Relaxed structures: In0.75Ga0.25As/InAs on In0.75Ga0.25As(110)

Each layer is strained to the substrate's lattice, and an alloy is one quasirandom cell.

Bulk InAs, strained in its (110) plane (InAs), relaxed in r2SCAN+rVV10:
{"group": "Imm2", "cell": {"a": 4.226, "b": 4.363, "c": 5.977}, "sites": [["As", "2b", 0, 0.5, 0.2471], ["In", "2a", 0, 0, 0.0029]]}

A superlattice of the two layers (64 As, 8 Ga and 56 In atoms), relaxed in r2SCAN:
128
Lattice="8.4527 0 0 0 11.954 0 0 0 34.3679" pbc="T T T"
As 2.116 4.451 1.032
In 4.224 0.012 1.113
In 8.451 0.012 1.058
As 6.332 4.44 1.055
In 4.227 5.975 1.055
In 8.448 5.976 1.096
As 2.111 10.426 1.094
As 6.338 10.427 1.058
As -0.001 1.527 3.203
In 2.131 3.035 3.235
In 6.316 8.95 3.227
As 4.215 1.439 3.341
In 6.313 3.039 3.278
As 4.223 7.385 3.275
As 8.451 7.428 3.303
In 2.132 8.952 3.274
As 2.111 4.672 5.299
As 6.339 4.712 5.335
Ga 0.021 6.047 5.333
Ga 4.204 6.036 5.328
As 6.238 10.557 5.295
In 0.017 11.943 5.315
Ga 4.205 11.947 5.344
As 2.208 10.472 5.425
As 4.227 1.449 7.326
As 0.097 7.519 7.323
As 4.132 7.489 7.33
As 8.45 1.532 7.41
In 2.131 3.031 7.357
In 6.318 3.04 7.368
Ga 2.134 8.955 7.38
In 6.324 8.958 7.365
As 2.116 10.333 9.446
As 2.123 4.464 9.539
As 6.33 4.495 9.537
In 0.018 6.017 9.518
In 4.209 6.013 9.519
As 6.341 10.416 9.541
In 0.022 11.934 9.522
In 4.208 11.935 9.526
As 0.006 1.503 11.668
In 2.13 3.024 11.721
In 6.318 3.03 11.723
As 4.225 7.4 11.749
In 2.131 8.959 11.704
In 6.322 8.958 11.717
As 4.212 1.42 11.759
As 0.001 7.431 11.752
As 2.113 4.668 13.777
As 6.341 4.698 13.788
Ga 0.02 6.039 13.775
Ga 4.207 6.028 13.785
As 6.24 10.563 13.782
In 0.018 11.951 13.801
Ga 4.207 11.952 13.781
As 2.21 10.478 13.859
As 4.227 1.458 15.758
In 2.135 3.039 15.844
In 6.318 3.045 15.837
As 0.099 7.518 15.756
As 4.134 7.476 15.787
Ga 2.139 8.946 15.806
In 6.323 8.949 15.84
As 0 1.543 15.896
In 0.022 6.022 17.948
As 2.117 10.328 17.862
In 4.206 11.922 17.936
As 2.12 4.468 18.034
As 6.337 4.508 18.005
In 4.209 6.02 17.991
As 6.342 10.418 18.01
In 0.027 11.92 17.987
As 4.223 1.441 20.124
In 6.342 2.981 20.146
In 2.112 8.976 20.129
As 0.007 1.441 20.163
In 2.114 2.979 20.185
As 0.003 7.443 20.159
As 4.228 7.457 20.181
In 6.345 8.974 20.192
In 4.227 0.007 22.33
As 6.34 4.435 22.336
In 0 5.971 22.335
In 4.23 5.972 22.345
As 2.114 10.43 22.32
In 0.003 0.006 22.356
As 2.116 4.445 22.356
As 6.342 10.436 22.364
As 0.002 1.465 24.534
As 4.226 1.459 24.521
In 2.116 2.99 24.536
In 6.339 2.989 24.527
As 0.001 7.434 24.519
As 4.228 7.436 24.524
In 2.115 8.966 24.506
In 6.34 8.965 24.532
In 4.226 0 26.707
As 2.114 4.454 26.711
As 6.339 4.452 26.706
In 0.001 5.981 26.708
In 4.227 5.981 26.708
As 2.114 10.421 26.697
As 6.34 10.426 26.71
In 0.002 11.952 26.707
As 0.001 1.464 28.882
As 4.226 1.458 28.894
In 2.115 2.991 28.886
In 6.338 2.991 28.886
As 0 7.437 28.895
As 4.227 7.438 28.891
In 2.114 8.965 28.886
In 6.339 8.964 28.887
In 4.225 -0.001 31.081
As 6.338 4.449 31.07
As 2.114 4.452 31.065
In -0.001 5.98 31.082
In 4.226 5.981 31.075
As 2.112 10.423 31.071
As 6.34 10.428 31.061
In 0 11.952 31.056
As 0 1.453 33.234
In 2.112 2.981 33.234
In 6.338 2.981 33.246
In 6.341 8.976 33.244
As 4.225 1.45 33.275
As 8.45 7.437 33.274
As 4.226 7.451 33.254
In 2.108 8.974 33.263
